Relaxed structures: Fd-3m PrMg2(110) on Fm-3m Cu(111)

2 cells of PrMg2(110) on 20 of Cu(111), with [001] along [2-1-1]; the film is strained by +2.7% and +0.6% in the plane and −1.1% along its normal. The learned potential PET-MAD placed the film on the substrate, for up to three pairs of terminations. DFT then relaxed up to 6 Å on each side of the interface, with the rest of the substrate held and the rest of the film rigid, and the same atoms of each slab alone.

The interface (120 Cu, 32 Mg and 16 Pr atoms), relaxed in r2SCAN+rVV10:
168
Lattice="-7.5718 4.3716 0 -6.3098 -10.929 0 0 0 35.84" pbc="T T F"
Cu -8.833 -8.019 6.542
Cu -6.309 -8.019 6.542
Cu -12.619 -5.834 6.542
Cu -10.095 -5.834 6.542
Cu -7.571 -5.834 6.542
Cu -5.047 -5.834 6.542
Cu -11.357 -3.648 6.542
Cu -8.833 -3.648 6.542
Cu -6.309 -3.648 6.542
Cu -3.785 -3.648 6.542
Cu -10.095 -1.462 6.542
Cu -7.571 -1.462 6.542
Cu -5.047 -1.462 6.542
Cu -2.523 -1.462 6.542
Cu -8.833 0.724 6.542
Cu -6.309 0.724 6.542
Cu -3.785 0.724 6.542
Cu -1.261 0.724 6.542
Cu -7.571 2.909 6.542
Cu -5.047 2.909 6.542
Cu -6.31 -9.477 8.569
Cu -10.096 -7.291 8.569
Cu -7.572 -7.291 8.569
Cu -5.048 -7.291 8.569
Cu -11.358 -5.105 8.569
Cu -8.834 -5.106 8.569
Cu -6.31 -5.106 8.569
Cu -3.786 -5.106 8.569
Cu -10.096 -2.92 8.569
Cu -7.572 -2.92 8.569
Cu -5.048 -2.92 8.569
Cu -2.524 -2.92 8.569
Cu -8.834 -0.734 8.569
Cu -6.31 -0.734 8.569
Cu -3.786 -0.734 8.569
Cu -1.262 -0.734 8.569
Cu -7.572 1.452 8.569
Cu -5.048 1.452 8.569
Cu -2.524 1.452 8.569
Cu -6.31 3.638 8.569
Cu -10.091 -8.741 10.601
Cu -7.567 -8.741 10.601
Cu -13.877 -6.555 10.601
Cu -11.353 -6.555 10.601
Cu -8.829 -6.555 10.601
Cu -6.305 -6.555 10.601
Cu -12.615 -4.369 10.601
Cu -10.091 -4.369 10.601
Cu -7.567 -4.369 10.601
Cu -5.043 -4.369 10.601
Cu -11.353 -2.184 10.601
Cu -8.829 -2.184 10.601
Cu -6.305 -2.184 10.601
Cu -3.781 -2.184 10.601
Cu -10.091 0.002 10.601
Cu -7.567 0.002 10.601
Cu -5.043 0.002 10.601
Cu -2.519 0.002 10.601
Cu -8.829 2.188 10.601
Cu -6.305 2.188 10.601
Cu -7.581 -10.193 12.644
Cu -11.334 -8.018 12.643
Cu -6.314 -8.005 12.62
Cu -12.61 -5.82 12.638
Cu -5.053 -5.816 12.647
Cu -8.818 -3.651 12.642
Cu -11.357 -3.648 12.64
Cu -10.106 -1.453 12.625
Cu -7.579 -1.458 12.639
Cu -5.039 -1.458 12.648
Cu -6.306 0.744 12.642
Cu -7.573 2.929 12.625
Cu -8.829 -8.011 12.659
Cu -10.091 -5.827 12.671
Cu -7.566 -5.825 12.658
Cu -6.3 -3.636 12.674
Cu -3.783 -3.633 12.655
Cu -2.526 -1.457 12.651
Cu -8.836 0.737 12.66
Cu -3.783 0.724 12.673
Cu -6.299 -9.441 14.641
Cu -12.576 -7.307 14.622
Cu -5.063 -7.303 14.648
Cu -10.059 -2.924 14.625
Cu -6.302 -0.727 14.626
Cu -8.837 -9.466 14.727
Cu -10.062 -7.293 14.727
Cu -7.561 -7.285 14.702
Cu -11.363 -5.096 14.726
Cu -8.807 -5.115 14.715
Cu -6.309 -5.093 14.731
Cu -3.798 -5.077 14.678
Cu -7.575 -2.907 14.723
Cu -5.033 -2.904 14.737
Cu -2.525 -2.904 14.739
Cu -8.884 -0.75 14.659
Cu -3.782 -0.738 14.732
Cu -1.282 -0.723 14.668
Cu -7.571 1.521 14.665
Cu -5.045 1.464 14.73
Cu -13.803 -6.55 16.524
Cu -11.331 -2.249 16.548
Cu -7.611 0.023 16.494
Cu -7.494 -8.773 16.735
Cu -11.349 -6.624 16.707
Cu -6.245 -6.607 16.747
Cu -10.032 -4.331 16.676
Cu -6.329 -2.133 16.727
Cu -5.096 -0.009 16.729
Cu -8.788 -6.569 16.833
Cu -5.036 -4.404 16.788
Cu -2.518 -4.356 16.809
Cu -7.553 -4.326 16.821
Cu -2.473 0.01 16.769
Cu -8.83 2.187 16.834
Cu -3.8 2.152 16.843
Cu -12.576 -4.396 16.925
Cu -8.827 -2.157 16.904
Cu -3.769 -2.182 16.906
Cu -6.318 2.173 16.897
Mg -8.645 -8.376 19.014
Mg -7.084 -5.689 19.016
Mg -5.459 -2.985 18.998
Mg -3.869 -0.216 18.992
Pr -3.52 -5.942 19.148
Pr -0.336 -0.412 19.14
Pr -7.417 -0.013 19.137
Pr -10.622 -5.442 19.163
Mg -2.748 -2.701 20.326
Mg -5.936 -8.151 20.4
Mg -8.176 -3.205 20.374
Mg -5.032 2.249 20.364
Pr -8.776 -6.508 22.005
Pr -5.319 -4.86 21.994
Pr -5.628 -1.041 21.991
Mg -9.258 -0.763 22.041
Pr -2.166 0.601 21.992
Mg -7.683 1.965 22.038
Mg -12.415 -6.236 22.057
Mg -10.833 -3.496 22.06
Mg -5.944 -8.146 23.496
Mg -8.149 -3.221 23.492
Mg -2.789 -2.679 23.479
Mg -5 2.234 23.49
Mg -8.622 -8.421 25.019
Mg -7.046 -5.687 25.02
Mg -5.467 -2.956 25.019
Mg -3.891 -0.222 25.02
Pr -3.446 -5.945 25.076
Pr -10.65 -5.427 25.07
Pr -0.291 -0.481 25.076
Pr -7.495 0.038 25.07
Mg -5.951 -8.143 26.544
Mg -8.139 -3.236 26.549
Mg -2.796 -2.679 26.544
Mg -4.984 2.228 26.549
Pr -8.791 -6.505 28.031
Pr -5.302 -4.876 28.029
Pr -5.636 -1.04 28.031
Pr -2.147 0.589 28.029
Mg -12.413 -6.239 28.102
Mg -10.831 -3.509 28.102
Mg -9.258 -0.775 28.102
Mg -7.676 1.955 28.102
Mg -6.087 -8.063 29.533
Mg -8.007 -3.323 29.534
Mg -2.932 -2.599 29.533
Mg -4.852 2.142 29.534

The strained slab of Fd-3m PrMg2(110) alone (32 Mg and 16 Pr atoms), relaxed in r2SCAN+rVV10:
48
Lattice="-7.5718 4.3716 0 -6.3098 -10.929 0 0 0 24" pbc="T T F"
Mg -8.613 -8.425 6.801
Mg -7.035 -5.692 6.801
Mg -5.458 -2.96 6.801
Mg -3.881 -0.228 6.801
Pr -3.474 -5.927 6.92
Pr -10.595 -5.458 6.923
Pr -0.32 -0.462 6.921
Pr -7.44 0.006 6.924
Mg -5.871 -8.186 8.083
Mg -8.199 -3.199 8.085
Mg -2.717 -2.722 8.083
Mg -5.044 2.265 8.085
Pr -8.767 -6.514 9.7
Mg -12.399 -6.239 9.738
Pr -5.301 -4.871 9.697
Mg -10.821 -3.505 9.738
Pr -5.612 -1.049 9.7
Mg -9.244 -0.774 9.738
Pr -2.146 0.594 9.696
Mg -7.666 1.959 9.738
Mg -5.935 -8.148 11.182
Mg -8.134 -3.235 11.184
Mg -2.78 -2.683 11.182
Mg -4.979 2.23 11.184
Mg -8.61 -8.425 12.706
Mg -7.034 -5.691 12.706
Mg -5.455 -2.961 12.706
Mg -3.879 -0.227 12.706
Pr -10.638 -5.431 12.757
Pr -11.005 -1.578 12.762
Pr -7.483 0.033 12.757
Pr -7.85 3.886 12.762
Mg -5.938 -8.148 14.231
Mg -8.127 -3.241 14.235
Mg -2.783 -2.683 14.231
Mg -4.972 2.224 14.235
Pr -8.778 -6.509 15.717
Pr -5.29 -4.88 15.716
Pr -5.623 -1.045 15.717
Pr -2.135 0.584 15.716
Mg -12.401 -6.244 15.789
Mg -10.819 -3.514 15.789
Mg -9.246 -0.779 15.789
Mg -7.664 1.951 15.789
Mg -6.075 -8.068 17.219
Mg -7.995 -3.327 17.22
Mg -2.92 -2.603 17.219
Mg -4.84 2.137 17.22

The interface (120 Cu, 32 Mg and 16 Pr atoms), relaxed in r2SCAN+rVV10:
168
Lattice="-7.5718 4.3716 0 -6.3098 -10.929 0 0 0 38.4" pbc="T T F"
Cu -8.833 -8.019 7.583
Cu -6.309 -8.019 7.583
Cu -12.619 -5.834 7.583
Cu -10.095 -5.834 7.583
Cu -7.571 -5.834 7.583
Cu -5.047 -5.834 7.583
Cu -11.357 -3.648 7.583
Cu -8.833 -3.648 7.583
Cu -6.309 -3.648 7.583
Cu -3.785 -3.648 7.583
Cu -10.095 -1.462 7.583
Cu -7.571 -1.462 7.583
Cu -5.047 -1.462 7.583
Cu -2.523 -1.462 7.583
Cu -8.833 0.724 7.583
Cu -6.309 0.724 7.583
Cu -3.785 0.724 7.583
Cu -1.261 0.724 7.583
Cu -7.571 2.909 7.583
Cu -5.047 2.909 7.583
Cu -6.31 -9.477 9.611
Cu -10.096 -7.291 9.611
Cu -7.572 -7.291 9.611
Cu -5.048 -7.291 9.611
Cu -11.358 -5.105 9.611
Cu -8.834 -5.106 9.611
Cu -6.31 -5.106 9.611
Cu -3.786 -5.106 9.611
Cu -10.096 -2.92 9.611
Cu -7.572 -2.92 9.611
Cu -5.048 -2.92 9.611
Cu -2.524 -2.92 9.611
Cu -8.834 -0.734 9.611
Cu -6.31 -0.734 9.611
Cu -3.786 -0.734 9.611
Cu -1.262 -0.734 9.611
Cu -7.572 1.452 9.611
Cu -5.048 1.452 9.611
Cu -2.524 1.452 9.611
Cu -6.31 3.638 9.611
Cu -10.091 -8.741 11.643
Cu -7.567 -8.741 11.643
Cu -13.877 -6.555 11.643
Cu -11.353 -6.555 11.643
Cu -8.829 -6.555 11.643
Cu -6.305 -6.555 11.643
Cu -12.615 -4.369 11.643
Cu -10.091 -4.369 11.643
Cu -7.567 -4.369 11.643
Cu -5.043 -4.369 11.643
Cu -11.353 -2.184 11.643
Cu -8.829 -2.184 11.643
Cu -6.305 -2.184 11.643
Cu -3.781 -2.184 11.643
Cu -10.091 0.002 11.643
Cu -7.567 0.002 11.643
Cu -5.043 0.002 11.643
Cu -2.519 0.002 11.643
Cu -8.829 2.188 11.643
Cu -6.305 2.188 11.643
Cu -7.564 -10.2 13.726
Cu -11.385 -7.994 13.657
Cu -8.829 -8.013 13.683
Cu -6.299 -8.026 13.706
Cu -12.626 -5.821 13.719
Cu -10.103 -5.811 13.659
Cu -7.554 -5.832 13.675
Cu -5.041 -5.825 13.698
Cu -11.349 -3.643 13.688
Cu -8.826 -3.626 13.678
Cu -6.309 -3.638 13.701
Cu -3.781 -3.643 13.697
Cu -7.577 -1.464 13.678
Cu -5.032 -1.464 13.675
Cu -2.504 -1.452 13.705
Cu -10.104 -1.447 13.682
Cu -8.825 0.729 13.687
Cu -6.324 0.733 13.66
Cu -3.78 0.731 13.684
Cu -7.578 2.923 13.718
Cu -10.152 -7.26 15.632
Cu -8.818 -5.092 15.649
Cu -6.301 -0.74 15.648
Cu -5.093 1.5 15.633
Cu -8.834 -9.467 15.742
Cu -7.559 -7.286 15.73
Cu -5.006 -7.302 15.725
Cu -6.287 -5.09 15.739
Cu -10.073 -2.888 15.717
Cu -5.039 -2.932 15.739
Cu -2.484 -2.935 15.722
Cu -8.839 -0.754 15.715
Cu -3.774 -0.733 15.731
Cu -6.313 -9.464 15.829
Cu -12.653 -7.263 15.804
Cu -11.368 -5.099 15.762
Cu -3.782 -5.097 15.779
Cu -7.573 -2.909 15.773
Cu -1.266 -0.722 15.828
Cu -7.571 1.473 15.76
Cu -10.184 -8.685 17.608
Cu -8.998 -6.553 17.611
Cu -5.124 0.147 17.613
Cu -6.175 -6.566 17.706
Cu -10.039 -4.338 17.672
Cu -3.703 -2.294 17.706
Cu -7.563 -0.06 17.666
Cu -7.565 -4.442 17.767
Cu -11.251 -2.209 17.822
Cu -6.243 -2.155 17.767
Cu -10.015 -0.073 17.819
Cu -7.634 -8.695 17.875
Cu -11.43 -6.532 17.909
Cu -5.007 -4.392 17.944
Cu -12.583 -4.346 17.907
Cu -2.593 0.036 17.878
Cu -8.83 2.145 17.898
Cu -6.363 2.239 17.918
Cu -6.363 -10.897 17.982
Cu -8.761 -2.223 17.987
Mg -7.702 -6.474 19.601
Mg -4.566 -1.031 19.598
Mg -6.366 -9.136 20.24
Mg -4.798 -6.325 20.202
Mg -3.258 -3.643 20.203
Mg -1.6 -0.881 20.239
Pr -10.462 -4.903 20.363
Pr -6.862 -3.337 20.384
Pr -7.32 0.548 20.363
Pr -3.649 2.092 20.359
Mg -9.711 -1.706 21.829
Mg -6.527 3.741 21.816
Mg -7.395 -6.712 22.199
Mg -4.227 -1.226 22.198
Pr -4.93 -4.485 23.349
Mg -10.182 -6.93 23.435
Mg -8.59 -4.163 23.441
Pr -12.184 -3.914 23.416
Mg -7.029 -1.456 23.444
Pr -1.767 0.982 23.387
Mg -5.427 1.304 23.431
Pr -9.04 1.533 23.417
Mg -7.48 -6.646 24.984
Mg -9.688 -1.727 24.985
Mg -4.325 -1.182 24.984
Mg -6.534 3.738 24.985
Mg -6.391 -9.082 26.487
Mg -4.826 -6.373 26.486
Pr -10.372 -4.977 26.522
Mg -3.236 -3.617 26.487
Mg -1.671 -0.908 26.486
Pr -7.217 0.487 26.522
Pr -6.785 -3.406 26.648
Pr -3.63 2.058 26.648
Mg -9.763 -1.687 27.983
Mg -6.609 3.778 27.983
Mg -7.498 -6.637 28.125
Mg -4.343 -1.173 28.125
Pr -5.062 -4.4 29.363
Pr -1.907 1.065 29.363
Mg -10.274 -6.867 29.518
Mg -8.696 -4.122 29.519
Pr -12.234 -3.91 29.486
Mg -7.12 -1.403 29.518
Mg -5.541 1.343 29.519
Pr -9.079 1.554 29.486
Mg -9.962 -1.573 30.927
Mg -6.807 3.891 30.927

The strained slab of Fd-3m PrMg2(110) alone (32 Mg and 16 Pr atoms), relaxed in r2SCAN+rVV10:
48
Lattice="-7.5718 4.3716 0 -6.3098 -10.929 0 0 0 25.6" pbc="T T F"
Mg -7.595 -6.594 6.875
Mg -4.439 -1.129 6.875
Mg -6.365 -9.122 8.274
Mg -4.787 -6.392 8.273
Mg -3.211 -3.657 8.275
Pr -6.789 -3.413 8.337
Mg -1.633 -0.926 8.275
Pr -3.635 2.049 8.338
Pr -10.3 -5.03 8.481
Pr -7.147 0.437 8.478
Mg -9.66 -1.755 9.695
Mg -6.505 3.709 9.696
Mg -7.486 -6.651 9.825
Mg -4.334 -1.185 9.825
Pr -4.994 -4.45 11.22
Pr -1.837 1.018 11.22
Mg -10.161 -6.959 11.329
Mg -8.559 -4.181 11.329
Pr -12.172 -3.948 11.278
Mg -7.008 -1.494 11.328
Mg -5.405 1.283 11.329
Pr -9.022 1.518 11.284
Mg -7.463 -6.664 12.803
Mg -9.671 -1.745 12.805
Mg -4.308 -1.2 12.803
Mg -6.516 3.719 12.805
Mg -6.373 -9.1 14.306
Mg -4.809 -6.391 14.306
Pr -10.354 -4.996 14.341
Mg -3.218 -3.635 14.306
Mg -1.654 -0.927 14.306
Pr -7.199 0.469 14.341
Pr -6.768 -3.425 14.467
Pr -3.613 2.04 14.467
Mg -9.746 -1.705 15.803
Mg -6.591 3.759 15.803
Mg -7.481 -6.656 15.944
Mg -4.326 -1.191 15.944
Pr -5.044 -4.418 17.182
Pr -1.889 1.046 17.182
Mg -10.257 -6.886 17.338
Mg -8.678 -4.14 17.338
Pr -12.216 -3.928 17.305
Mg -7.102 -1.421 17.338
Mg -5.524 1.324 17.338
Pr -9.061 1.536 17.305
Mg -9.944 -1.592 18.746
Mg -6.789 3.873 18.746

The interface (120 Cu, 32 Mg and 16 Pr atoms), relaxed in r2SCAN+rVV10:
168
Lattice="-7.5718 4.3716 0 -6.3098 -10.929 0 0 0 35.84" pbc="T T F"
Cu -8.833 -8.019 6.92
Cu -6.309 -8.019 6.92
Cu -12.619 -5.834 6.92
Cu -10.095 -5.834 6.92
Cu -7.571 -5.834 6.92
Cu -5.047 -5.834 6.92
Cu -11.357 -3.648 6.92
Cu -8.833 -3.648 6.92
Cu -6.309 -3.648 6.92
Cu -3.785 -3.648 6.92
Cu -10.095 -1.462 6.92
Cu -7.571 -1.462 6.92
Cu -5.047 -1.462 6.92
Cu -2.523 -1.462 6.92
Cu -8.833 0.724 6.92
Cu -6.309 0.724 6.92
Cu -3.785 0.724 6.92
Cu -1.261 0.724 6.92
Cu -7.571 2.909 6.92
Cu -5.047 2.909 6.92
Cu -6.31 -9.477 8.947
Cu -10.096 -7.291 8.947
Cu -7.572 -7.291 8.947
Cu -5.048 -7.291 8.947
Cu -11.358 -5.105 8.947
Cu -8.834 -5.106 8.947
Cu -6.31 -5.106 8.947
Cu -3.786 -5.106 8.947
Cu -10.096 -2.92 8.947
Cu -7.572 -2.92 8.947
Cu -5.048 -2.92 8.947
Cu -2.524 -2.92 8.947
Cu -8.834 -0.734 8.947
Cu -6.31 -0.734 8.947
Cu -3.786 -0.734 8.947
Cu -1.262 -0.734 8.947
Cu -7.572 1.452 8.947
Cu -5.048 1.452 8.947
Cu -2.524 1.452 8.947
Cu -6.31 3.638 8.947
Cu -10.091 -8.741 10.98
Cu -7.567 -8.741 10.98
Cu -13.877 -6.555 10.98
Cu -11.353 -6.555 10.98
Cu -8.829 -6.555 10.98
Cu -6.305 -6.555 10.98
Cu -12.615 -4.369 10.98
Cu -10.091 -4.369 10.98
Cu -7.567 -4.369 10.98
Cu -5.043 -4.369 10.98
Cu -11.353 -2.184 10.98
Cu -8.829 -2.184 10.98
Cu -6.305 -2.184 10.98
Cu -3.781 -2.184 10.98
Cu -10.091 0.002 10.98
Cu -7.567 0.002 10.98
Cu -5.043 0.002 10.98
Cu -2.519 0.002 10.98
Cu -8.829 2.188 10.98
Cu -6.305 2.188 10.98
Cu -7.584 -10.18 13.015
Cu -8.84 -8.01 13.029
Cu -6.308 -8.002 13.002
Cu -12.609 -5.821 13.03
Cu -10.088 -5.826 13.044
Cu -7.58 -5.817 13.012
Cu -5.045 -5.827 13.005
Cu -11.327 -3.65 13.019
Cu -8.822 -3.643 13.044
Cu -6.313 -3.635 13.015
Cu -3.795 -3.643 13.008
Cu -10.081 -1.464 13.03
Cu -7.562 -1.455 13.043
Cu -5.061 -1.448 13.033
Cu -2.546 -1.444 12.995
Cu -8.821 0.724 13.028
Cu -3.792 0.747 13.048
Cu -7.573 2.911 13.029
Cu -5.051 2.917 13.034
Cu -6.309 0.733 13.066
Cu -6.318 -9.428 15.018
Cu -7.575 -7.264 15.032
Cu -4.984 -7.316 14.998
Cu -6.308 -5.096 15.025
Cu -3.774 -5.119 15.028
Cu -2.533 -2.895 14.985
Cu -1.327 -0.714 14.988
Cu -8.851 -9.438 15.125
Cu -12.637 -7.271 15.072
Cu -10.102 -7.292 15.075
Cu -11.327 -5.096 15.107
Cu -8.822 -5.089 15.122
Cu -10.055 -2.933 15.111
Cu -7.537 -2.927 15.094
Cu -5.071 -2.92 15.062
Cu -8.815 -0.744 15.092
Cu -6.337 -0.733 15.141
Cu -3.836 -0.7 15.071
Cu -7.582 1.456 15.124
Cu -5.066 1.5 15.127
Cu -6.153 -6.607 16.933
Cu -0.175 0.056 16.939
Cu -2.533 -4.289 16.996
Cu -3.805 -2.243 17.019
Cu -11.322 -6.559 17.104
Cu -8.858 -6.572 17.101
Cu -12.623 -4.441 17.142
Cu -5.009 -4.434 17.079
Cu -8.722 -2.268 17.126
Cu -11.293 -2.221 17.135
Cu -1.335 -2.11 17.066
Cu -2.598 0.049 17.144
Cu -5.178 0.1 17.142
Cu -7.556 -8.662 17.153
Cu -7.489 -4.42 17.193
Cu -6.405 2.252 17.229
Cu -10.126 -8.721 17.342
Cu -10.066 -4.393 17.341
Cu -6.255 -2.202 17.301
Cu -7.646 0.031 17.306
Mg -12.926 -6.642 19.015
Mg -7.25 -6.378 19.015
Mg -9.84 -1.171 19.034
Mg -4.018 -0.945 19.049
Mg -10.087 -6.521 19.688
Mg -8.522 -3.763 19.719
Mg -5.339 1.655 19.736
Mg -6.928 -1.056 19.786
Pr -8.127 -9.512 19.908
Pr -5.009 -4.006 19.924
Pr -12.05 -3.519 19.899
Pr -8.842 1.895 19.918
Mg -12.735 -6.828 21.701
Mg -7.442 -6.223 21.701
Mg -9.57 -1.363 21.715
Mg -4.296 -0.757 21.723
Pr -9.955 -8.401 22.983
Pr -10.223 -4.65 22.982
Pr -6.806 -2.96 22.999
Pr -7.061 0.834 23.005
Mg -6.303 -8.711 23.097
Mg -4.726 -5.975 23.104
Mg -3.146 -3.248 23.092
Mg -1.567 -0.518 23.104
Mg -12.769 -6.801 24.618
Mg -7.406 -6.253 24.619
Mg -9.615 -1.337 24.618
Mg -4.251 -0.789 24.619
Mg -10.088 -6.528 26.081
Mg -8.51 -3.795 26.08
Mg -6.933 -1.064 26.081
Mg -5.355 1.67 26.08
Pr -8.129 -9.484 26.228
Pr -4.974 -4.02 26.228
Pr -12.055 -3.571 26.221
Pr -8.9 1.893 26.221
Mg -12.704 -6.84 27.716
Mg -7.462 -6.223 27.709
Mg -9.549 -1.375 27.716
Mg -4.307 -0.759 27.709
Pr -9.834 -8.501 28.892
Pr -10.336 -4.567 28.9
Pr -6.679 -3.036 28.892
Pr -7.181 0.897 28.9
Mg -6.303 -8.719 29.03
Mg -4.72 -5.988 29.027
Mg -3.148 -3.255 29.03
Mg -1.565 -0.523 29.027

The strained slab of Fd-3m PrMg2(110) alone (32 Mg and 16 Pr atoms), relaxed in r2SCAN+rVV10:
48
Lattice="-7.5718 4.3716 0 -6.3098 -10.929 0 0 0 24" pbc="T T F"
Mg -12.956 -6.702 6.8
Mg -7.21 -6.385 6.8
Mg -9.803 -1.234 6.801
Mg -4.055 -0.921 6.799
Mg -10.083 -6.542 8.178
Mg -8.505 -3.809 8.178
Mg -6.928 -1.077 8.176
Mg -5.35 1.654 8.177
Pr -8.055 -9.537 8.388
Pr -4.899 -4.073 8.388
Pr -12.111 -3.548 8.388
Pr -8.957 1.919 8.389
Mg -12.751 -6.821 9.773
Mg -7.411 -6.261 9.772
Mg -9.596 -1.356 9.773
Mg -4.256 -0.797 9.772
Pr -9.93 -8.447 11.211
Pr -10.231 -4.633 11.213
Pr -6.774 -2.982 11.211
Pr -7.076 0.83 11.212
Mg -6.295 -8.726 11.339
Mg -4.718 -5.993 11.339
Mg -3.14 -3.262 11.339
Mg -1.563 -0.529 11.339
Mg -12.761 -6.814 12.798
Mg -7.397 -6.266 12.799
Mg -9.606 -1.35 12.798
Mg -4.242 -0.802 12.799
Mg -10.079 -6.541 14.262
Mg -8.501 -3.808 14.261
Mg -6.924 -1.077 14.262
Mg -5.346 1.657 14.261
Pr -8.12 -9.498 14.409
Pr -4.965 -4.033 14.409
Pr -12.046 -3.584 14.402
Pr -8.891 1.88 14.402
Mg -12.695 -6.853 15.897
Mg -7.453 -6.236 15.889
Mg -9.54 -1.388 15.897
Mg -4.298 -0.772 15.889
Pr -9.825 -8.514 17.072
Pr -10.327 -4.58 17.081
Pr -6.67 -3.049 17.072
Pr -7.173 0.884 17.081
Mg -6.294 -8.732 17.21
Mg -4.711 -6.001 17.208
Mg -3.139 -3.268 17.21
Mg -1.556 -0.536 17.208
